Relaxed structures: amorphous TaTbO4 on 4H-SiC

The learned potential PET-MAD made the insulator by melting and quenching. DFT then relaxed each cell, the stacks only partly.

A periodic stack with two interfaces, and hydrogen caps where the channel is cut (C120H24O72Si120Ta15Tb15), relaxed in r2SCAN:
366
Lattice="9.2284 5.328 0 -9.2284 5.328 0 0 0 44.6722" pbc="T T T"
Si 4.609 2.667 0.021
Si -4.577 2.674 0.062
Si -1.51 2.67 0.066
Si -6.168 5.319 0.127
Si -3.105 5.341 0.071
C -3.054 1.774 0.639
C 0.031 1.78 0.611
C -1.542 4.456 0.624
C 1.558 4.463 0.607
C 4.627 4.456 0.551
C -3.074 7.121 0.63
C 0.027 7.117 0.568
C 3.102 7.116 0.618
C -1.54 9.762 0.574
C 1.517 9.765 0.632
C 3.083 1.785 0.654
C -4.616 4.437 0.684
Si 0.009 1.774 2.507
Si 3.076 1.781 2.531
Si -4.612 4.436 2.55
Si -1.538 4.443 2.516
Si 1.543 4.446 2.497
Si 4.618 4.443 2.484
Si -3.075 7.111 2.519
Si 0.008 7.108 2.485
Si 3.078 7.102 2.511
Si 6.156 7.098 2.522
Si -1.54 9.765 2.486
Si 1.527 9.763 2.52
C -1.538 0.888 3.142
C 1.538 0.888 3.142
C -6.152 3.552 3.142
C -3.076 3.552 3.142
C 0 3.552 3.142
C 3.076 3.552 3.142
C 6.152 3.552 3.142
C -4.614 6.216 3.142
C -1.538 6.216 3.142
C 1.538 6.216 3.142
C 4.614 6.216 3.142
C 0 8.88 3.142
Si -1.538 0.888 5.036
Si 1.538 0.888 5.036
Si -6.152 3.552 5.036
Si -3.076 3.552 5.036
Si 0 3.552 5.036
Si 3.076 3.552 5.036
Si 6.152 3.552 5.036
Si -4.614 6.216 5.036
Si -1.538 6.216 5.036
Si 1.538 6.216 5.036
Si 4.614 6.216 5.036
Si 0 8.88 5.036
C -3.076 1.776 5.666
C 0 1.776 5.666
C 3.076 1.776 5.666
C -7.69 4.44 5.666
C -4.614 4.44 5.666
C -1.538 4.44 5.666
C 1.538 4.44 5.666
C 4.614 4.44 5.666
C 7.69 4.44 5.666
C -3.076 7.104 5.666
C 0 7.104 5.666
C 3.076 7.104 5.666
Si -3.076 1.776 7.554
Si 0 1.776 7.554
Si 3.076 1.776 7.554
Si -7.69 4.44 7.554
Si -4.614 4.44 7.554
Si -1.538 4.44 7.554
Si 1.538 4.44 7.554
Si 4.614 4.44 7.554
Si 7.69 4.44 7.554
Si -3.076 7.104 7.554
Si 0 7.104 7.554
Si 3.076 7.104 7.554
C 0 0 8.178
C -4.614 2.664 8.178
C -1.538 2.664 8.178
C 1.538 2.664 8.178
C 4.614 2.664 8.178
C -6.152 5.328 8.178
C -3.076 5.328 8.178
C 0 5.328 8.178
C 3.076 5.328 8.178
C 6.152 5.328 8.178
C -1.538 7.992 8.178
C 1.538 7.992 8.178
Si 0 0 10.071
Si -4.614 2.664 10.071
Si -1.538 2.664 10.071
Si 1.538 2.664 10.071
Si 4.614 2.664 10.071
Si -6.152 5.328 10.071
Si -3.076 5.328 10.071
Si 0 5.328 10.071
Si 3.076 5.328 10.071
Si 6.152 5.328 10.071
Si -1.538 7.992 10.071
Si 1.538 7.992 10.071
C -3.076 1.776 10.702
C 0 1.776 10.702
C 3.076 1.776 10.702
C -7.69 4.44 10.702
C -4.614 4.44 10.702
C -1.538 4.44 10.702
C 1.538 4.44 10.702
C 4.614 4.44 10.702
C 7.69 4.44 10.702
C -3.076 7.104 10.702
C 0 7.104 10.702
C 3.076 7.104 10.702
H -3.076 1.776 11.772
H 0 1.776 11.772
H 3.076 1.776 11.772
H -7.69 4.44 11.772
H -4.614 4.44 11.772
H -1.538 4.44 11.772
H 1.538 4.44 11.772
H 4.614 4.44 11.772
H 7.69 4.44 11.772
H -3.076 7.104 11.772
H 0 7.104 11.772
H 3.076 7.104 11.772
H -3.076 1.776 15.632
H 0 1.776 15.632
H 3.076 1.776 15.632
H -7.69 4.44 15.632
H -4.614 4.44 15.632
H -1.538 4.44 15.632
H 1.538 4.44 15.632
H 4.614 4.44 15.632
H 7.69 4.44 15.632
H -3.076 7.104 15.632
H 0 7.104 15.632
H 3.076 7.104 15.632
C -3.076 1.776 16.702
C 0 1.776 16.702
C 3.076 1.776 16.702
C -7.69 4.44 16.702
C -4.614 4.44 16.702
C -1.538 4.44 16.702
C 1.538 4.44 16.702
C 4.614 4.44 16.702
C 7.69 4.44 16.702
C -3.076 7.104 16.702
C 0 7.104 16.702
C 3.076 7.104 16.702
Si 0 0 17.333
Si -4.614 2.664 17.333
Si -1.538 2.664 17.333
Si 1.538 2.664 17.333
Si 4.614 2.664 17.333
Si -6.152 5.328 17.333
Si -3.076 5.328 17.333
Si 0 5.328 17.333
Si 3.076 5.328 17.333
Si 6.152 5.328 17.333
Si -1.538 7.992 17.333
Si 1.538 7.992 17.333
C 0 0 19.227
C -4.614 2.664 19.227
C -1.538 2.664 19.227
C 1.538 2.664 19.227
C 4.614 2.664 19.227
C -6.152 5.328 19.227
C -3.076 5.328 19.227
C 0 5.328 19.227
C 3.076 5.328 19.227
C 6.152 5.328 19.227
C -1.538 7.992 19.227
C 1.538 7.992 19.227
Si -3.076 1.776 19.85
Si 0 1.776 19.85
Si 3.076 1.776 19.85
Si -7.69 4.44 19.85
Si -4.614 4.44 19.85
Si -1.538 4.44 19.85
Si 1.538 4.44 19.85
Si 4.614 4.44 19.85
Si 7.69 4.44 19.85
Si -3.076 7.104 19.85
Si 0 7.104 19.85
Si 3.076 7.104 19.85
C -3.076 1.776 21.738
C 0 1.776 21.738
C 3.076 1.776 21.738
C -7.69 4.44 21.738
C -4.614 4.44 21.738
C -1.538 4.44 21.738
C 1.538 4.44 21.738
C 4.614 4.44 21.738
C 7.69 4.44 21.738
C -3.076 7.104 21.738
C 0 7.104 21.738
C 3.076 7.104 21.738
Si -1.538 0.888 22.368
Si 1.538 0.888 22.368
Si -6.152 3.552 22.368
Si -3.076 3.552 22.368
Si 0 3.552 22.368
Si 3.076 3.552 22.368
Si 6.152 3.552 22.368
Si -4.614 6.216 22.368
Si -1.538 6.216 22.368
Si 1.538 6.216 22.368
Si 4.614 6.216 22.368
Si 0 8.88 22.368
C -1.538 0.888 24.262
C 1.538 0.888 24.262
C -6.152 3.552 24.262
C -3.076 3.552 24.262
C 0 3.552 24.262
C 3.076 3.552 24.262
C 6.152 3.552 24.262
C -4.614 6.216 24.262
C -1.538 6.216 24.262
C 1.538 6.216 24.262
C 4.614 6.216 24.262
C 0 8.88 24.262
Si -3.078 1.778 24.921
Si -0.003 1.767 24.891
Si -4.613 4.437 24.9
Si -1.538 4.425 24.895
Si 1.536 4.438 24.861
Si 4.615 4.44 24.9
Si 7.69 4.446 24.92
Si -6.15 7.104 24.89
Si -3.082 7.1 24.89
Si 0 7.102 24.862
Si 3.069 7.106 24.896
Si 1.541 9.764 24.917
C 1.516 4.431 26.735
C -0.019 7.093 26.721
C 0 1.749 26.788
C 3.071 1.782 26.771
C -4.612 4.431 26.779
C -1.528 4.389 26.802
C 4.599 4.443 26.788
C -3.091 7.09 26.762
C 3.039 7.101 26.788
C 6.139 7.103 26.827
C 1.549 9.753 26.847
C 7.689 4.447 26.857
Si 1.535 2.655 27.34
Si -0.02 5.333 27.317
Si 3.043 5.321 27.331
Si -1.555 7.963 27.345
Si 4.609 2.67 27.434
Si -6.112 5.349 27.424
Si -3.061 5.298 27.397
Si 1.482 7.953 27.439
Si 4.578 7.994 27.445
Si -1.534 2.604 27.463
Si -9.203 5.322 27.452
Si 6.115 5.328 27.495
O 1.44 2.774 29.001
O -2.962 5.258 29.007
O 2.856 5.293 29.004
O -6.011 5.433 29.049
O 0.061 5.418 28.994
O -1.465 7.832 28.969
O -4.616 7.982 29.044
O -1.369 2.346 29.126
O 5.995 5.378 29.106
O 1.254 7.905 29.089
O 4.412 7.936 29.057
O -9.046 5.425 29.163
Ta 1.472 4.382 30.104
Tb -4.11 6.363 30.306
Tb -7.206 4.232 30.435
Tb 4.516 6.284 30.361
Ta -0.437 7.065 30.38
Ta -0.384 1.423 30.502
O 0.288 3.091 31.219
O 2.801 4.229 31.403
O 0.57 5.658 31.371
O -2.045 7.104 31.378
O 0.1 8.552 31.434
O -5.209 4.895 31.601
O 2.904 7.738 31.585
O 7.611 5.984 31.7
O -8.164 5.871 31.778
O -3.773 2.185 32.014
Ta -5.176 3.353 32.641
Tb -1.564 9.084 32.692
Tb 1.431 3.884 33.113
O -3.062 4.418 33.392
Tb -2.3 2.054 33.641
O -6.73 4.272 33.7
O 2.542 2.124 33.844
O -0.021 2.209 33.807
Ta -8.056 5.972 33.816
O -2.468 7.469 34.123
O 2.794 5.324 34.195
O -0.502 10.257 34.294
O 4.466 7.845 34.481
O 5.948 5.591 34.627
Ta -2.915 5.756 34.639
Ta 4.109 5.867 35.305
O -4.51 5.668 35.636
O -7.436 5.738 35.661
Tb -6.066 3.915 35.776
O -1.6 4.992 35.75
Tb 3.178 2.176 36.017
O -1.968 2.253 36.086
O 4.235 4.215 36.31
Tb 7.489 5.319 36.402
O 3.241 7.031 36.586
O 1.647 3.266 37.119
Ta -2.039 3.741 37.214
O 0.271 8.455 37.639
O -2.361 8.628 37.705
O -0.097 0.541 37.793
O 5.667 5.7 37.834
O -3.802 3.488 37.911
O -6.42 4.659 38.031
O -4.904 7.483 38.037
O -2.316 5.76 38.117
O 0.396 5.936 38.3
O -0.681 3.489 38.386
Ta 5.046 3.913 38.38
Ta -1.1 7.212 38.376
Ta 0.974 9.95 38.541
Ta 1.223 4.256 38.586
Tb 4.013 7.041 38.66
O 3.18 4.8 38.946
Tb -4.463 5.475 38.916
O -1.131 7.572 40.146
O 2.342 7.583 40.117
O 5.401 3.94 40.202
O 1.178 3.585 40.341
O 0.588 10.144 40.332
O -3.576 6.388 40.679
O -1.565 1.107 40.792
O 4.728 7.033 40.814
O -2.454 3.776 40.877
O -5.359 4.409 40.899
O -6.246 6.982 40.879
Tb 3.209 3.935 41.447
Tb 0.643 1.56 41.501
Ta 3.21 8.119 41.649
Tb -1.588 9.592 41.557
Ta -2.782 2.181 41.702
Tb -1.587 5.783 41.661
Ta -4.936 6.185 41.972
O 6.266 5.476 42.936
O 1.667 2.733 43.027
O -0.063 5.297 43.024
O 9.18 5.322 42.984
O 3.116 5.443 42.962
O -4.733 7.879 42.997
O -1.598 7.886 42.969
O 1.838 8.078 42.988
O -1.503 2.616 43.095
O -4.465 2.696 43.064
O -3.294 5.445 43.096
O -6.147 5.259 43.162
Si 0.017 5.326 44.629
Si 9.223 5.328 44.629
Si 3.082 5.362 44.597
Si 6.176 5.353 44.587
Si -1.532 7.974 44.617
Si 1.585 8.006 44.641
Si 1.568 2.697 44.657

A periodic stack with two interfaces, and hydrogen caps where the channel is cut (C120H24O72Si120Ta15Tb15), relaxed in r2SCAN:
366
Lattice="9.2284 5.328 0 -9.2284 5.328 0 0 0 44.5506" pbc="T T T"
Si -3.071 5.33 -0.001
Si 3.189 5.314 0.026
Si 6.177 5.319 0.02
Si -0.035 5.37 0.046
Si 1.523 7.983 0.078
Si -1.532 8.051 0.056
C -6.152 7.078 0.496
C 0.003 1.806 0.603
C -4.616 4.442 0.582
C -1.544 4.44 0.635
C 1.564 4.478 0.561
C 7.711 4.482 0.646
C -3.07 7.102 0.621
C 3.088 7.088 0.634
C 6.139 7.108 0.583
C 1.531 9.77 0.617
C 4.66 4.41 0.674
C -0.014 7.122 0.675
Si -3.078 1.776 2.498
Si 0 1.78 2.492
Si -7.692 4.446 2.5
Si -4.617 4.441 2.492
Si -1.54 4.437 2.518
Si 1.543 4.448 2.495
Si 4.625 4.432 2.536
Si 7.696 4.451 2.518
Si -6.153 7.091 2.465
Si -3.078 7.102 2.513
Si -0.004 7.108 2.539
Si 3.081 7.099 2.521
C -1.538 0.888 3.142
C 1.538 0.888 3.142
C -6.152 3.552 3.142
C -3.076 3.552 3.142
C 0 3.552 3.142
C 3.076 3.552 3.142
C 6.152 3.552 3.142
C -4.614 6.216 3.142
C -1.538 6.216 3.142
C 1.538 6.216 3.142
C 4.614 6.216 3.142
C 0 8.88 3.142
Si -1.538 0.888 5.036
Si 1.538 0.888 5.036
Si -6.152 3.552 5.036
Si -3.076 3.552 5.036
Si 0 3.552 5.036
Si 3.076 3.552 5.036
Si 6.152 3.552 5.036
Si -4.614 6.216 5.036
Si -1.538 6.216 5.036
Si 1.538 6.216 5.036
Si 4.614 6.216 5.036
Si 0 8.88 5.036
C -3.076 1.776 5.666
C 0 1.776 5.666
C 3.076 1.776 5.666
C -7.69 4.44 5.666
C -4.614 4.44 5.666
C -1.538 4.44 5.666
C 1.538 4.44 5.666
C 4.614 4.44 5.666
C 7.69 4.44 5.666
C -3.076 7.104 5.666
C 0 7.104 5.666
C 3.076 7.104 5.666
Si -3.076 1.776 7.554
Si 0 1.776 7.554
Si 3.076 1.776 7.554
Si -7.69 4.44 7.554
Si -4.614 4.44 7.554
Si -1.538 4.44 7.554
Si 1.538 4.44 7.554
Si 4.614 4.44 7.554
Si 7.69 4.44 7.554
Si -3.076 7.104 7.554
Si 0 7.104 7.554
Si 3.076 7.104 7.554
C 0 0 8.178
C -4.614 2.664 8.178
C -1.538 2.664 8.178
C 1.538 2.664 8.178
C 4.614 2.664 8.178
C -6.152 5.328 8.178
C -3.076 5.328 8.178
C 0 5.328 8.178
C 3.076 5.328 8.178
C 6.152 5.328 8.178
C -1.538 7.992 8.178
C 1.538 7.992 8.178
Si 0 0 10.071
Si -4.614 2.664 10.071
Si -1.538 2.664 10.071
Si 1.538 2.664 10.071
Si 4.614 2.664 10.071
Si -6.152 5.328 10.071
Si -3.076 5.328 10.071
Si 0 5.328 10.071
Si 3.076 5.328 10.071
Si 6.152 5.328 10.071
Si -1.538 7.992 10.071
Si 1.538 7.992 10.071
C -3.076 1.776 10.702
C 0 1.776 10.702
C 3.076 1.776 10.702
C -7.69 4.44 10.702
C -4.614 4.44 10.702
C -1.538 4.44 10.702
C 1.538 4.44 10.702
C 4.614 4.44 10.702
C 7.69 4.44 10.702
C -3.076 7.104 10.702
C 0 7.104 10.702
C 3.076 7.104 10.702
H -3.076 1.776 11.772
H 0 1.776 11.772
H 3.076 1.776 11.772
H -7.69 4.44 11.772
H -4.614 4.44 11.772
H -1.538 4.44 11.772
H 1.538 4.44 11.772
H 4.614 4.44 11.772
H 7.69 4.44 11.772
H -3.076 7.104 11.772
H 0 7.104 11.772
H 3.076 7.104 11.772
H -3.076 1.776 15.632
H 0 1.776 15.632
H 3.076 1.776 15.632
H -7.69 4.44 15.632
H -4.614 4.44 15.632
H -1.538 4.44 15.632
H 1.538 4.44 15.632
H 4.614 4.44 15.632
H 7.69 4.44 15.632
H -3.076 7.104 15.632
H 0 7.104 15.632
H 3.076 7.104 15.632
C -3.076 1.776 16.702
C 0 1.776 16.702
C 3.076 1.776 16.702
C -7.69 4.44 16.702
C -4.614 4.44 16.702
C -1.538 4.44 16.702
C 1.538 4.44 16.702
C 4.614 4.44 16.702
C 7.69 4.44 16.702
C -3.076 7.104 16.702
C 0 7.104 16.702
C 3.076 7.104 16.702
Si 0 0 17.333
Si -4.614 2.664 17.333
Si -1.538 2.664 17.333
Si 1.538 2.664 17.333
Si 4.614 2.664 17.333
Si -6.152 5.328 17.333
Si -3.076 5.328 17.333
Si 0 5.328 17.333
Si 3.076 5.328 17.333
Si 6.152 5.328 17.333
Si -1.538 7.992 17.333
Si 1.538 7.992 17.333
C 0 0 19.227
C -4.614 2.664 19.227
C -1.538 2.664 19.227
C 1.538 2.664 19.227
C 4.614 2.664 19.227
C -6.152 5.328 19.227
C -3.076 5.328 19.227
C 0 5.328 19.227
C 3.076 5.328 19.227
C 6.152 5.328 19.227
C -1.538 7.992 19.227
C 1.538 7.992 19.227
Si -3.076 1.776 19.85
Si 0 1.776 19.85
Si 3.076 1.776 19.85
Si -7.69 4.44 19.85
Si -4.614 4.44 19.85
Si -1.538 4.44 19.85
Si 1.538 4.44 19.85
Si 4.614 4.44 19.85
Si 7.69 4.44 19.85
Si -3.076 7.104 19.85
Si 0 7.104 19.85
Si 3.076 7.104 19.85
C -3.076 1.776 21.738
C 0 1.776 21.738
C 3.076 1.776 21.738
C -7.69 4.44 21.738
C -4.614 4.44 21.738
C -1.538 4.44 21.738
C 1.538 4.44 21.738
C 4.614 4.44 21.738
C 7.69 4.44 21.738
C -3.076 7.104 21.738
C 0 7.104 21.738
C 3.076 7.104 21.738
Si -1.538 0.888 22.369
Si 1.538 0.888 22.369
Si -6.152 3.552 22.369
Si -3.076 3.552 22.369
Si 0 3.552 22.369
Si 3.076 3.552 22.369
Si 6.152 3.552 22.369
Si -4.614 6.216 22.369
Si -1.538 6.216 22.369
Si 1.538 6.216 22.369
Si 4.614 6.216 22.369
Si 0 8.88 22.369
C -1.538 0.888 24.262
C 1.538 0.888 24.262
C -6.152 3.552 24.262
C -3.076 3.552 24.262
C 0 3.552 24.262
C 3.076 3.552 24.262
C 6.152 3.552 24.262
C -4.614 6.216 24.262
C -1.538 6.216 24.262
C 1.538 6.216 24.262
C 4.614 6.216 24.262
C 0 8.88 24.262
Si -1.539 9.754 24.845
Si 0.003 1.773 24.884
Si -4.618 4.438 24.927
Si -1.535 4.441 24.917
Si 1.53 4.438 24.904
Si 4.603 4.439 24.888
Si -6.147 7.106 24.921
Si -3.08 7.098 24.917
Si 0 7.106 24.917
Si 3.077 7.105 24.895
Si 6.152 7.102 24.853
Si 1.544 9.762 24.892
C 6.16 7.088 26.718
C -1.557 9.723 26.693
C 0 1.75 26.754
C 3.09 1.788 26.84
C -1.539 4.435 26.839
C 1.515 4.436 26.787
C 4.59 4.449 26.796
C -3.086 7.086 26.84
C 3.084 7.101 26.785
C 1.543 9.753 26.77
C -4.626 4.425 26.861
C 0 7.109 26.852
Si 6.174 5.309 27.247
Si -1.529 2.63 27.344
Si -0.033 10.6 27.331
Si 1.518 2.665 27.443
Si 3.029 5.331 27.428
Si 4.642 7.945 27.392
Si -1.553 7.995 27.413
Si 1.564 7.998 27.436
Si 4.622 2.69 27.45
Si -6.19 5.337 27.469
Si -3.086 5.304 27.521
Si 0.004 5.319 27.48
O 6.313 5.279 28.921
O -0.167 10.421 28.911
O -1.659 2.479 28.987
O 1.432 2.626 29.041
O 2.851 5.418 29.044
O 4.838 2.961 29.12
O -6.342 5.338 29.098
O 0.032 5.449 29.139
O 4.824 7.791 29.058
O 1.7 7.909 29.102
O -1.728 8.111 29.119
O -3.06 5.29 29.157
Tb 0.867 0.972 30.235
Ta 6.207 3.671 30.212
Ta 6.353 6.928 30.183
Ta 1.644 6.354 30.321
Tb -5.579 3.857 30.535
Tb -1.675 5.701 30.786
O 5.4 5.322 31.113
O -1.355 1.464 31.342
O 0.138 6.67 31.369
O 2.987 7.231 31.418
O -3.416 2.855 31.496
O -3.295 7.475 31.546
O -7.535 4.537 31.575
O 2.191 4.803 31.61
O -1.644 9.418 31.811
O 2.107 1.649 32.005
O -0.13 3.495 32.177
O -5.158 4.942 32.49
Ta 1.75 3.4 32.773
Tb 3.942 5.786 32.819
Ta -1.77 2.812 32.906
O 3.796 3.464 33.018
O -2.516 4.701 32.961
Ta -6.971 5.363 33.155
Ta -3.695 8.05 33.338
Ta -1.28 9.787 33.612
O -1.565 1.066 33.841
O 5.807 4.609 33.916
O 0.58 9.916 33.97
O -3.799 2.54 34.074
O -1.831 7.977 34.149
Ta -4.08 4.436 34.191
O 1.515 4.367 34.308
O 1.864 1.62 34.411
O -4.273 6.68 34.401
O -1.114 3.256 34.689
O -5.955 4.626 34.78
O 3.547 5.907 35.212
Tb 5.859 6.16 35.647
Tb 0.009 1.414 35.713
O 7.807 4.763 35.754
O -3.435 4.75 35.911
Ta 2.139 4.923 36.12
O 0.282 5.948 36.115
Tb -5.763 6.539 36.179
O 3.212 3.359 36.41
Tb -0.662 7.957 36.374
Tb -1.227 4.382 36.539
O 0.676 3.37 36.894
O -1.751 1.956 37.167
O -7.661 5.869 37.177
O -2.23 7.092 37.693
O 0.836 8.626 37.726
O 5.286 6.178 37.784
O 2.308 5.362 37.962
O -5.171 6.86 38.418
Ta -8.343 4.896 38.728
Tb 1.932 3.13 38.775
Ta 6.908 6.366 38.824
O 8.173 4.953 38.853
Ta -3.454 6.937 39.083
Tb 3.653 6.341 39.366
O 0.979 1.306 39.603
O -1.895 2.379 40.017
O -2.888 5.445 40.025
O -5.046 3.073 40.335
O 0.576 3.867 40.282
O 5.687 5.617 40.285
O 1.686 9.534 40.293
O 3.451 4.276 40.45
O -3.214 8.194 40.466
O 2.112 6.897 40.819
Tb 0.005 1.859 41.533
Tb -3.21 3.515 41.477
Ta 2.718 8.609 41.626
Ta 4.989 4.287 41.688
Tb -1.634 6.566 41.739
Tb 1.609 4.93 41.781
O -6.227 4.91 42.787
O 0.02 0.161 42.88
O -1.636 2.724 42.874
O 4.747 2.786 42.862
O 1.464 2.853 42.856
O 3.511 5.177 42.924
O 6.106 5.227 42.912
O -3.008 5.333 42.881
O -0.172 5.492 42.95
O 4.445 8.011 42.867
O 1.557 7.897 43.004
O -1.561 8.141 42.995
Si -6.176 5.254 44.422
Si 0.009 0.027 44.48
Si -1.547 2.675 44.522
Si 1.53 2.688 44.488
Si -4.586 7.985 44.529
Si 4.586 7.99 44.527
